Relaxed surfaces of Rh2In5 (C2/m)

Miller indices refer to the conventional cell with roughly a = 9.8 Å, b = 4.1 Å, c = 8.1 Å, beta = 113.9°. A slab's termination, or an adsorbate's site, needn't be the most stable one. Unless it was free, the lattice is the bulk crystal's, which may come from another functional.

A (001) slab (5 In and 2 Rh atoms), relaxed in RPBE:
7
Lattice="4.0623 0 0 -2.0312 4.9463 0 0 0 20.9799" pbc="T T F"
In 0 0.267 7.146
Rh 2.031 0.909 8.937
In 0 2.952 9.064
In 0 0 10.49
In 2.031 1.994 11.916
Rh 0 4.038 12.043
In 2.031 4.679 13.833

A (001) slab with O added as an adsorbate (10 In, 1 O and 4 Rh atoms), relaxed in RPBE with the first 8 atoms held:
15
Lattice="2.0312 4.9463 0 -6.0935 4.9463 0 0 0 20.9799" pbc="T T F"
In 0 0.267 5.896
In -2.031 5.214 5.896
Rh -4.062 5.855 7.687
Rh 0 5.855 7.687
In 0 2.952 7.814
In -2.031 7.899 7.814
In 0 0 9.24
In -2.031 4.946 9.24
In -1.867 2.147 10.681
In -4.493 6.981 10.808
Rh -3.956 4.165 10.863
Rh -0.051 4.307 10.952
O -2.853 7.606 12.165
In -2.097 5.474 12.463
In -4.058 9.491 12.898

A (001) slab with OH added as an adsorbate (1 H, 10 In, 1 O and 4 Rh atoms), relaxed in RPBE with the first 8 atoms held:
16
Lattice="2.0312 4.9463 0 -6.0935 4.9463 0 0 0 20.9799" pbc="T T F"
In 0 0.267 5.896
In -2.031 5.214 5.896
Rh -4.062 5.855 7.687
Rh 0 5.855 7.687
In 0 2.952 7.814
In -2.031 7.899 7.814
In 0 0 9.24
In -2.031 4.946 9.24
In -2.047 2.038 10.609
In -4.046 6.982 10.744
Rh 0.047 4.111 10.811
Rh -4.125 4.149 10.888
In -1.992 4.596 12.546
In 1.977 4.819 12.592
O -0.363 0.551 14.499
H -5.623 5.627 14.983

A (001) slab with OH added as an adsorbate (1 H, 10 In, 1 O and 4 Rh atoms), relaxed in RPBE with the first 8 atoms held:
16
Lattice="2.0312 4.9463 0 -6.0935 4.9463 0 0 0 20.9799" pbc="T T F"
In 0 0.267 5.896
In -2.031 5.214 5.896
Rh -4.062 5.855 7.687
Rh 0 5.855 7.687
In 0 2.952 7.814
In -2.031 7.899 7.814
In 0 0 9.24
In -2.031 4.946 9.24
In -4.182 6.999 10.404
Rh -4.034 4.1 10.774
In -1.901 2.118 10.872
Rh -0.043 4.254 11.036
In -2.209 5.324 12.447
In -3.896 8.955 12.754
O -2.923 6.941 13.801
H -3.477 6.552 14.5
